Relaxed structures: Fm-3m Rh(100) on Pm-3m PrHg(100)

2 cells of Rh(100) on 1 of PrHg(100), with [010] along [010]; the film is strained by +0.8% and +0.8% in the plane and −0.6% along its normal. The learned potential PET-MAD placed the film on the substrate, for up to three pairs of terminations. DFT then relaxed up to 6 Å on each side of the interface, with the rest of the substrate held and the rest of the film rigid, and the same atoms of each slab alone.

The interface (Hg4Pr4Rh14), relaxed in r2SCAN+rVV10:
22
Lattice="3.8251 0 0 0 3.8251 0 0 0 40.32" pbc="T T F"
Hg 1.92 1.903 6.624
Pr 0.006 3.817 8.437
Hg 1.922 1.915 10.413
Pr 0 0 12.419
Hg 1.913 1.913 14.332
Pr 3.819 3.822 16.255
Hg 1.898 1.901 18.062
Pr 3.799 3.804 20.115
Rh 3.816 1.899 22.318
Rh 1.895 3.82 22.317
Rh 1.899 1.904 24.142
Rh 3.81 3.815 24.189
Rh 3.812 1.902 26.038
Rh 1.897 3.817 26.038
Rh 1.898 1.903 27.915
Rh 3.811 3.815 27.915
Rh 3.81 1.903 29.797
Rh 1.897 3.816 29.797
Rh 1.897 1.901 31.678
Rh 3.809 3.814 31.678
Rh 3.812 1.902 33.464
Rh 1.899 3.814 33.464

The strained slab of Fm-3m Rh(100) alone (Rh14), relaxed in r2SCAN+rVV10:
14
Lattice="3.8251 0 0 0 3.8251 0 0 0 25.6" pbc="T T F"
Rh 2.44 0.51 7.24
Rh 0.528 2.423 7.24
Rh 0.528 0.51 9.042
Rh 2.44 2.423 9.042
Rh 2.44 0.51 10.927
Rh 0.528 2.423 10.927
Rh 0.528 0.51 12.799
Rh 2.44 2.423 12.799
Rh 2.44 0.511 14.681
Rh 0.527 2.423 14.681
Rh 0.527 0.509 16.562
Rh 2.439 2.422 16.562
Rh 2.442 0.509 18.348
Rh 0.529 2.422 18.348

The interface (Hg4Pr4Rh14), relaxed in r2SCAN+rVV10:
22
Lattice="3.8251 0 0 0 3.8251 0 0 0 40.32" pbc="T T F"
Pr 0.007 3.817 7.016
Hg 1.919 1.908 8.79
Pr 0.001 3.823 10.91
Hg 1.913 1.913 12.847
Pr 0 0 14.76
Hg 1.913 1.913 16.653
Pr 0 3.823 18.722
Hg 1.913 1.91 20.147
Rh 0 1.91 22.098
Rh 1.912 3.822 22.098
Rh 1.912 1.91 23.933
Rh 0 3.822 23.913
Rh 0 1.91 25.808
Rh 1.912 3.822 25.807
Rh 1.913 1.91 27.686
Rh 0 3.822 27.686
Rh 3.824 1.91 29.567
Rh 1.912 3.823 29.567
Rh 1.911 1.908 31.449
Rh 3.824 3.821 31.449
Rh 0.001 1.909 33.235
Rh 1.914 3.821 33.235
